Relaxed surfaces of La2Ni4Ge3Cu (P4mm)

Miller indices refer to the conventional cell with roughly a = 4.2 Å, c = 9.8 Å. A slab's termination, or an adsorbate's site, needn't be the most stable one. Unless it was free, the lattice is the bulk crystal's, which may come from another functional.

A (001) slab (1 Cu, 3 Ge, 2 La and 4 Ni atoms), relaxed in r2SCAN with the first 5 atoms held:
10
Lattice="4.1551 0 0 0 4.1551 0 0 0 24.134" pbc="T T F"
Ge 0 0 6.705
Ni 2.078 0 7.724
Ni 0 2.078 7.724
Ge 2.078 2.078 8.86
La 0 0 10.227
Cu 2.078 2.078 11.326
Ni 2.078 0 12.631
Ni 0 2.078 12.631
Ge 0 0 13.771
La 2.078 2.078 14.713

A (001) slab (1 Cu, 3 Ge, 2 La and 4 Ni atoms), relaxed in r2SCAN with the first 5 atoms held:
10
Lattice="4.1551 0 0 0 4.1551 0 0 0 24.134" pbc="T T F"
La 2.078 2.078 6.893
Ge 0 0 7.843
Ni 2.078 0 8.981
Ni 0 2.078 8.981
Cu 2.078 2.078 10.269
La 0 0 11.321
Ge 2.078 2.078 12.793
Ni 2.078 0 13.904
Ni 0 2.078 13.904
Ge 0 0 14.92

A (001) slab with H2O added as an adsorbate (4 Cu, 12 Ge, 2 H, 8 La, 16 Ni and 1 O atoms), relaxed in r2SCAN with the first 20 atoms held:
43
Lattice="8.3102 0 0 0 8.3102 0 0 0 24.134" pbc="T T F"
La 2.078 2.078 6.893
La 6.233 2.078 6.893
La 2.078 6.233 6.893
La 6.233 6.233 6.893
Ge 0 0 7.843
Ge 4.155 0 7.843
Ge 0 4.155 7.843
Ge 4.155 4.155 7.843
Ni 2.078 0 8.981
Ni 6.233 0 8.981
Ni 0 2.078 8.981
Ni 4.155 2.078 8.981
Ni 2.078 4.155 8.981
Ni 6.233 4.155 8.981
Ni 0 6.233 8.981
Ni 4.155 6.233 8.981
Cu 2.078 2.078 10.269
Cu 6.233 2.078 10.269
Cu 2.078 6.233 10.269
Cu 6.233 6.233 10.269
La 8.307 -0.001 11.338
La 0.002 4.154 11.338
La 4.156 4.159 11.338
La 4.158 8.307 11.326
Ge 6.236 2.075 12.679
Ge 2.08 6.229 12.68
Ge 2.075 2.081 13.041
Ge 6.226 6.239 13.044
Ni 5.8 0.175 13.91
Ni 8.142 1.656 13.91
Ni 4.325 2.513 13.893
Ni 6.655 3.989 13.897
Ni 2.5 4.323 13.912
Ni 0.166 5.811 13.898
Ni 3.981 6.665 13.91
Ni 1.643 8.14 13.894
Ge 3.664 0.491 14.798
Ge 0.469 3.686 14.821
Ge 4.634 4.639 14.815
Ge 7.827 7.833 14.815
H 2.786 2.483 16.948
H 1.759 1.38 17.107
O 2.682 1.588 17.289

A (001) slab with H2O added as an adsorbate (4 Cu, 12 Ge, 2 H, 8 La, 16 Ni and 1 O atoms), relaxed in r2SCAN with the first 20 atoms held:
43
Lattice="8.3102 0 0 0 8.3102 0 0 0 24.134" pbc="T T F"
Ge 0 0 6.705
Ge 4.155 0 6.705
Ge 0 4.155 6.705
Ge 4.155 4.155 6.705
Ni 2.078 0 7.724
Ni 6.233 0 7.724
Ni 0 2.078 7.724
Ni 4.155 2.078 7.724
Ni 2.078 4.155 7.724
Ni 6.233 4.155 7.724
Ni 0 6.233 7.724
Ni 4.155 6.233 7.724
Ge 2.078 2.078 8.86
Ge 6.233 2.078 8.86
Ge 2.078 6.233 8.86
Ge 6.233 6.233 8.86
La 0 0 10.227
La 4.155 0 10.227
La 0 4.155 10.227
La 4.155 4.155 10.227
Cu 2.078 2.071 11.326
Cu 6.237 2.086 11.327
Cu 2.081 6.236 11.325
Cu 6.24 6.224 11.335
Ni 1.961 0.002 12.64
Ni 6.107 0.008 12.594
Ni 0.027 2.073 12.632
Ni 4.166 2.064 12.621
Ni 1.972 4.156 12.609
Ni 6.139 4.153 12.646
Ni 0.038 6.189 12.633
Ni 4.165 6.199 12.621
Ge 4.063 8.288 13.735
Ge 8.181 8.288 13.715
Ge 4.046 4.133 13.761
Ge 8.239 4.133 13.787
La 6.155 2.059 14.706
La 6.156 6.216 14.703
La 2.017 2.026 14.753
La 2.018 6.248 14.754
H 0.454 8.292 16.243
O 1.346 8.296 16.699
H 1.167 8.309 17.649

A (001) slab (4 Cu, 12 Ge, 8 La and 16 Ni atoms), relaxed in r2SCAN with the first 20 atoms held:
40
Lattice="8.3102 0 0 0 8.3102 0 0 0 24.134" pbc="T T F"
La 2.078 2.078 6.893
La 6.233 2.078 6.893
La 2.078 6.233 6.893
La 6.233 6.233 6.893
Ge 0 0 7.843
Ge 4.155 0 7.843
Ge 0 4.155 7.843
Ge 4.155 4.155 7.843
Ni 2.078 0 8.981
Ni 6.233 0 8.981
Ni 0 2.078 8.981
Ni 4.155 2.078 8.981
Ni 2.078 4.155 8.981
Ni 6.233 4.155 8.981
Ni 0 6.233 8.981
Ni 4.155 6.233 8.981
Cu 2.078 2.078 10.269
Cu 6.233 2.078 10.269
Cu 2.078 6.233 10.269
Cu 6.233 6.233 10.269
La 0.003 0.002 11.335
La 4.154 4.153 11.334
La 8.309 4.156 11.335
La 4.157 8.309 11.333
Ge 6.234 2.076 12.678
Ge 2.079 6.231 12.678
Ge 2.076 2.08 13.042
Ge 6.231 6.235 13.043
Ni 5.801 0.173 13.903
Ni 8.139 1.652 13.903
Ni 4.326 2.512 13.896
Ni 6.661 3.986 13.898
Ni 2.504 4.326 13.905
Ni 0.169 5.805 13.898
Ni 3.983 6.664 13.904
Ni 1.644 8.139 13.897
Ge 3.667 0.488 14.806
Ge 0.478 3.677 14.816
Ge 4.637 4.64 14.813
Ge 7.826 7.83 14.813

A (001) slab with NH3 added as an adsorbate (4 Cu, 12 Ge, 3 H, 8 La, 1 N and 16 Ni atoms), relaxed in r2SCAN with the first 20 atoms held:
44
Lattice="8.3102 0 0 0 8.3102 0 0 0 24.134" pbc="T T F"
La 2.078 2.078 6.893
La 6.233 2.078 6.893
La 2.078 6.233 6.893
La 6.233 6.233 6.893
Ge 0 0 7.843
Ge 4.155 0 7.843
Ge 0 4.155 7.843
Ge 4.155 4.155 7.843
Ni 2.078 0 8.981
Ni 6.233 0 8.981
Ni 0 2.078 8.981
Ni 4.155 2.078 8.981
Ni 2.078 4.155 8.981
Ni 6.233 4.155 8.981
Ni 0 6.233 8.981
Ni 4.155 6.233 8.981
Cu 2.078 2.078 10.269
Cu 6.233 2.078 10.269
Cu 2.078 6.233 10.269
Cu 6.233 6.233 10.269
La 0.004 0.004 11.328
La 4.146 4.146 11.338
La 8.293 4.193 11.334
La 4.193 8.293 11.334
Ge 6.212 2.074 12.673
Ge 2.074 6.212 12.673
Ge 2.093 2.093 13.039
Ge 6.247 6.247 13.065
Ni 6.668 0.19 13.934
Ni 4.319 1.669 13.926
Ni 8.13 2.543 13.861
Ni 5.82 3.988 13.902
Ni 1.668 4.318 13.926
Ni 3.988 5.82 13.902
Ni 0.19 6.668 13.934
Ni 2.543 8.13 13.861
Ge 0.517 0.516 14.713
Ge 3.701 3.701 14.841
Ge 7.839 4.646 14.823
Ge 4.646 7.839 14.823
H 1.773 1.773 16.667
N 1.06 1.055 16.782
H 1.455 0.27 17.288
H 0.275 1.443 17.295

A (001) slab with NH3 added as an adsorbate (4 Cu, 12 Ge, 3 H, 8 La, 1 N and 16 Ni atoms), relaxed in r2SCAN with the first 20 atoms held:
44
Lattice="8.3102 0 0 0 8.3102 0 0 0 24.134" pbc="T T F"
Ge 0 0 6.705
Ge 4.155 0 6.705
Ge 0 4.155 6.705
Ge 4.155 4.155 6.705
Ni 2.078 0 7.724
Ni 6.233 0 7.724
Ni 0 2.078 7.724
Ni 4.155 2.078 7.724
Ni 2.078 4.155 7.724
Ni 6.233 4.155 7.724
Ni 0 6.233 7.724
Ni 4.155 6.233 7.724
Ge 2.078 2.078 8.86
Ge 6.233 2.078 8.86
Ge 2.078 6.233 8.86
Ge 6.233 6.233 8.86
La 0 0 10.227
La 4.155 0 10.227
La 0 4.155 10.227
La 4.155 4.155 10.227
Cu 2.077 2.078 11.312
Cu 6.231 2.078 11.345
Cu 2.078 6.233 11.345
Cu 6.232 6.233 11.305
Ni 2.075 0.017 12.625
Ni 0.015 2.078 12.624
Ni 4.136 2.078 12.625
Ni 2.075 4.138 12.625
Ni 6.229 4.182 12.632
Ni 4.182 6.233 12.632
Ni 8.283 6.233 12.631
Ni 6.229 8.283 12.632
Ge 0 0.004 13.761
Ge 4.147 0.004 13.763
Ge 0 4.151 13.761
Ge 4.147 4.151 13.763
La 6.228 2.078 14.704
La 2.074 6.233 14.704
La 6.231 6.233 14.743
La 2.071 2.078 14.805
N 1.876 2.078 17.598
H 1.37 1.261 17.93
H 1.37 2.894 17.93
H 2.781 2.078 18.06

A (001) slab (4 Cu, 12 Ge, 8 La and 16 Ni atoms), relaxed in r2SCAN with the first 20 atoms held:
40
Lattice="8.3102 0 0 0 8.3102 0 0 0 24.134" pbc="T T F"
Ge 0 0 6.705
Ge 4.155 0 6.705
Ge 0 4.155 6.705
Ge 4.155 4.155 6.705
Ni 2.078 0 7.724
Ni 6.233 0 7.724
Ni 0 2.078 7.724
Ni 4.155 2.078 7.724
Ni 2.078 4.155 7.724
Ni 6.233 4.155 7.724
Ni 0 6.233 7.724
Ni 4.155 6.233 7.724
Ge 2.078 2.078 8.86
Ge 6.233 2.078 8.86
Ge 2.078 6.233 8.86
Ge 6.233 6.233 8.86
La 0 0 10.227
La 4.155 0 10.227
La 0 4.155 10.227
La 4.155 4.155 10.227
Cu 2.078 2.078 11.317
Cu 6.233 2.078 11.333
Cu 2.077 6.233 11.333
Cu 6.232 6.233 11.314
Ni 2.075 0.007 12.624
Ni 0.008 2.078 12.623
Ni 4.149 2.078 12.624
Ni 2.075 4.148 12.624
Ni 6.23 4.169 12.629
Ni 4.169 6.233 12.629
Ni 8.297 6.233 12.629
Ni 6.23 8.297 12.629
Ge 0 0.002 13.762
Ge 4.151 0.002 13.762
Ge 0 4.153 13.762
Ge 4.151 4.153 13.762
La 2.076 2.078 14.718
La 6.231 2.078 14.707
La 2.076 6.233 14.707
La 6.231 6.233 14.717
